Relaxed structures: I4/mmm Ca4As2O(001) on R-3m Bi2Te2Se(0001)

5 cells of Ca4As2O(001) on 6 of Bi2Te2Se(0001), with [010] along [1-210]; the film is strained by −1.2% and −5.0% in the plane and +1.6% along its normal. The learned potential PET-MAD placed the film on the substrate, for up to three pairs of terminations. DFT then relaxed up to 6 Å on each side of the interface, with the rest of the substrate held and the rest of the film rigid, and the same atoms of each slab alone.

The interface (30 As, 36 Bi, 60 Ca, 15 O, 18 Se and 36 Te atoms), relaxed in r2SCAN+rVV10:
195
Lattice="4.3063 0 0 0 22.3762 0 0 0 64.8" pbc="T T F"
Te 0.008 0.005 6.545
Te 2.162 3.734 6.545
Te 0.008 7.463 6.545
Te 2.162 11.193 6.545
Te 0.008 14.922 6.545
Te 2.162 18.651 6.545
Bi 2.159 1.248 8.3
Bi 0.006 4.977 8.3
Bi 2.159 8.707 8.3
Bi 0.006 12.436 8.3
Bi 2.159 16.166 8.3
Bi 0.006 19.895 8.3
Se 0.005 2.49 10.151
Se 2.158 6.219 10.151
Se 0.005 9.948 10.151
Se 2.158 13.678 10.151
Se 0.005 17.407 10.151
Se 2.158 21.136 10.151
Bi 0 0 11.987
Bi 2.153 3.729 11.987
Bi 0 7.459 11.987
Bi 2.153 11.188 11.987
Bi 0 14.918 11.987
Bi 2.153 18.647 11.987
Te 2.153 1.243 13.746
Te 0 4.973 13.746
Te 2.153 8.702 13.746
Te 0 12.431 13.746
Te 2.153 16.161 13.746
Te 0 19.89 13.746
Te 0 2.486 16.85
Te 2.153 6.216 16.85
Te 0 9.945 16.85
Te 2.153 13.674 16.85
Te 0 17.404 16.85
Te 2.153 21.133 16.85
Bi 0 0 18.609
Bi 2.153 3.729 18.609
Bi 0 7.459 18.609
Bi 2.153 11.188 18.609
Bi 0 14.918 18.609
Bi 2.153 18.647 18.609
Se 2.153 1.243 20.456
Se 0 4.973 20.456
Se 2.153 8.702 20.456
Se 0 12.431 20.456
Se 2.153 16.161 20.456
Se 0 19.89 20.456
Bi 0 2.486 22.302
Bi 2.153 6.216 22.302
Bi 0 9.945 22.302
Bi 2.153 13.674 22.302
Bi 0 17.404 22.302
Bi 2.153 21.133 22.302
Te 0 0 24.061
Te 2.153 3.729 24.061
Te 0 7.459 24.061
Te 2.153 11.188 24.061
Te 0 14.918 24.061
Te 2.153 18.647 24.061
Te 2.153 1.243 27.165
Te 0 4.973 27.165
Te 2.153 8.702 27.165
Te 0 12.431 27.165
Te 2.153 16.161 27.165
Te 0 19.89 27.165
Bi 0 2.486 28.924
Bi 2.153 6.216 28.924
Bi 0 9.945 28.924
Bi 2.153 13.674 28.924
Bi 0 17.404 28.924
Bi 2.153 21.133 28.924
Se 0.001 14.939 30.736
Se 2.152 18.645 30.741
Se 0 0.007 30.798
Se 2.152 3.699 30.809
Se 2.151 11.184 30.771
Se 0 7.482 30.854
Bi 2.146 1.2 32.583
Bi 0.001 4.922 32.631
Bi 2.147 8.763 32.587
Bi 4.305 12.463 32.62
Bi 2.15 16.201 32.597
Bi 0.001 19.798 32.631
Te 2.154 6.236 34.303
Te 4.302 2.466 34.448
Te 4.303 10.008 34.449
Te 2.15 13.684 34.379
Te 2.152 21.087 34.363
Te 4.304 17.379 34.495
Ca 2.124 1.886 37.15
Ca 2.123 10.81 37.141
Ca 2.122 15.235 37.402
Ca 2.121 19.812 37.418
Ca 2.12 6.338 37.495
As 4.274 4.076 37.89
As 4.274 8.608 37.885
As 4.276 12.993 37.859
As 4.274 17.523 37.874
As 4.276 22.071 37.855
O 2.121 6.342 39.925
O 2.122 15.281 39.881
O 2.121 19.777 39.863
Ca 4.275 1.878 39.99
Ca 2.121 4.082 40.046
Ca 2.121 8.601 40.045
Ca 4.275 10.808 39.989
Ca 2.122 13.02 40.036
Ca 4.275 15.258 40.039
Ca 2.121 17.527 39.983
Ca 4.274 19.8 40.047
Ca 2.122 22.041 40.025
Ca 4.274 6.34 40.092
O 2.122 1.868 40.28
O 2.122 10.815 40.279
As 4.275 4.104 42.186
As 4.275 8.579 42.186
As 4.275 13.054 42.186
As 4.275 17.529 42.186
As 4.275 22.005 42.186
Ca 2.121 1.866 42.72
Ca 2.121 6.341 42.72
Ca 2.121 10.816 42.72
Ca 2.121 15.292 42.72
Ca 2.121 19.767 42.72
Ca 4.275 4.103 45.152
Ca 4.275 8.579 45.152
Ca 4.275 13.054 45.152
Ca 4.275 17.529 45.152
Ca 4.275 22.004 45.152
As 2.121 1.866 45.687
As 2.121 6.341 45.687
As 2.121 10.817 45.687
As 2.121 15.292 45.687
As 2.121 19.767 45.687
Ca 4.274 1.866 47.839
Ca 2.121 4.104 47.838
O 4.275 4.104 47.839
Ca 4.274 6.341 47.839
Ca 2.121 8.579 47.838
O 4.275 8.579 47.839
Ca 4.274 10.817 47.839
Ca 2.121 13.054 47.838
O 4.275 13.054 47.839
Ca 4.274 15.292 47.839
Ca 2.121 17.529 47.838
O 4.275 17.53 47.839
Ca 4.274 19.767 47.839
Ca 2.121 22.005 47.838
O 4.275 22.005 47.839
As 2.122 1.866 49.99
As 2.122 6.341 49.99
As 2.122 10.817 49.99
As 2.122 15.292 49.99
As 2.122 19.767 49.99
Ca 4.275 4.104 50.524
Ca 4.275 8.579 50.524
Ca 4.275 13.054 50.524
Ca 4.275 17.529 50.524
Ca 4.275 22.005 50.524
Ca 2.122 1.866 52.955
Ca 2.122 6.341 52.955
Ca 2.122 10.816 52.955
Ca 2.122 15.291 52.955
Ca 2.122 19.767 52.955
As 4.274 4.104 53.491
As 4.274 8.579 53.491
As 4.274 13.054 53.491
As 4.274 17.529 53.491
As 4.274 22.005 53.491
Ca 4.274 1.865 55.641
Ca 4.274 6.34 55.641
Ca 4.274 10.815 55.641
Ca 4.274 15.29 55.641
Ca 4.274 19.766 55.641
O 2.12 1.865 55.728
Ca 2.121 4.103 55.664
O 2.12 6.34 55.728
Ca 2.121 8.578 55.664
O 2.12 10.816 55.728
Ca 2.121 13.054 55.664
O 2.12 15.291 55.728
Ca 2.121 17.529 55.664
O 2.12 19.766 55.728
Ca 2.121 22.004 55.664
As 4.273 4.102 57.808
As 4.273 8.577 57.808
As 4.273 13.052 57.808
As 4.273 17.528 57.808
As 4.273 22.003 57.808
Ca 2.119 1.87 58.233
Ca 2.119 6.345 58.233
Ca 2.119 10.82 58.233
Ca 2.119 15.296 58.233
Ca 2.119 19.771 58.233

The strained slab of I4/mmm Ca4As2O(001) alone (30 As, 60 Ca and 15 O atoms), relaxed in r2SCAN+rVV10:
105
Lattice="4.3063 0 0 0 22.3762 0 0 0 34.56" pbc="T T F"
Ca 2.121 1.874 6.885
Ca 2.121 6.348 6.887
Ca 2.121 10.823 6.883
Ca 2.122 15.298 6.887
Ca 2.121 19.774 6.884
As 4.274 4.105 7.31
As 4.274 8.581 7.31
As 4.275 13.055 7.31
As 4.274 17.532 7.309
As 4.273 22.008 7.31
O 2.122 1.869 9.394
O 2.122 6.344 9.391
O 2.123 10.82 9.393
O 2.123 15.294 9.386
Ca 2.121 17.532 9.449
O 2.122 19.769 9.391
Ca 4.274 1.868 9.484
Ca 2.12 4.106 9.452
Ca 4.275 6.344 9.483
Ca 2.121 8.582 9.452
Ca 4.275 10.819 9.481
Ca 2.122 13.056 9.451
Ca 4.276 15.294 9.484
Ca 4.275 19.769 9.482
Ca 2.119 22.008 9.451
As 4.275 4.107 11.63
As 4.275 8.582 11.63
As 4.275 13.058 11.63
As 4.275 17.533 11.63
As 4.275 22.008 11.63
Ca 2.122 1.869 12.164
Ca 2.122 6.345 12.164
Ca 2.122 10.82 12.164
Ca 2.122 15.295 12.164
Ca 2.122 19.77 12.164
Ca 4.275 4.107 14.596
Ca 4.275 8.582 14.596
Ca 4.275 13.057 14.596
Ca 4.275 17.533 14.596
Ca 4.275 22.008 14.596
As 2.122 1.87 15.131
As 2.122 6.345 15.131
As 2.122 10.82 15.131
As 2.122 15.295 15.131
As 2.122 19.771 15.131
Ca 4.275 1.87 17.283
Ca 2.122 4.107 17.282
O 4.276 4.107 17.283
Ca 4.275 6.345 17.283
Ca 2.122 8.582 17.282
O 4.276 8.583 17.283
Ca 4.275 10.82 17.283
Ca 2.122 13.058 17.282
O 4.276 13.058 17.283
Ca 4.275 15.295 17.283
Ca 2.122 17.533 17.282
O 4.276 17.533 17.283
Ca 4.275 19.771 17.283
Ca 2.122 22.008 17.282
O 4.276 22.008 17.283
As 2.122 1.87 19.434
As 2.122 6.345 19.434
As 2.122 10.82 19.434
As 2.122 15.295 19.434
As 2.122 19.771 19.434
Ca 4.275 4.107 19.968
Ca 4.275 8.582 19.968
Ca 4.275 13.057 19.968
Ca 4.275 17.533 19.968
Ca 4.275 22.008 19.968
Ca 2.122 1.869 22.4
Ca 2.122 6.344 22.4
Ca 2.122 10.82 22.4
Ca 2.122 15.295 22.4
Ca 2.122 19.77 22.4
As 4.275 4.107 22.935
As 4.275 8.582 22.935
As 4.275 13.058 22.935
As 4.275 17.533 22.935
As 4.275 22.008 22.935
Ca 4.274 1.868 25.085
Ca 2.122 4.107 25.108
Ca 4.274 6.343 25.085
Ca 2.122 8.582 25.108
Ca 4.274 10.819 25.085
Ca 2.122 13.057 25.108
Ca 4.274 15.294 25.085
Ca 2.122 17.532 25.108
Ca 4.274 19.769 25.085
Ca 2.122 22.008 25.108
O 2.121 1.869 25.172
O 2.121 6.344 25.172
O 2.121 10.819 25.172
O 2.121 15.294 25.172
O 2.121 19.77 25.172
As 4.273 4.105 27.252
As 4.273 8.581 27.252
As 4.273 13.056 27.252
As 4.273 17.531 27.252
As 4.273 22.006 27.252
Ca 2.12 1.873 27.677
Ca 2.12 6.349 27.677
Ca 2.12 10.824 27.677
Ca 2.12 15.299 27.677
Ca 2.12 19.774 27.677
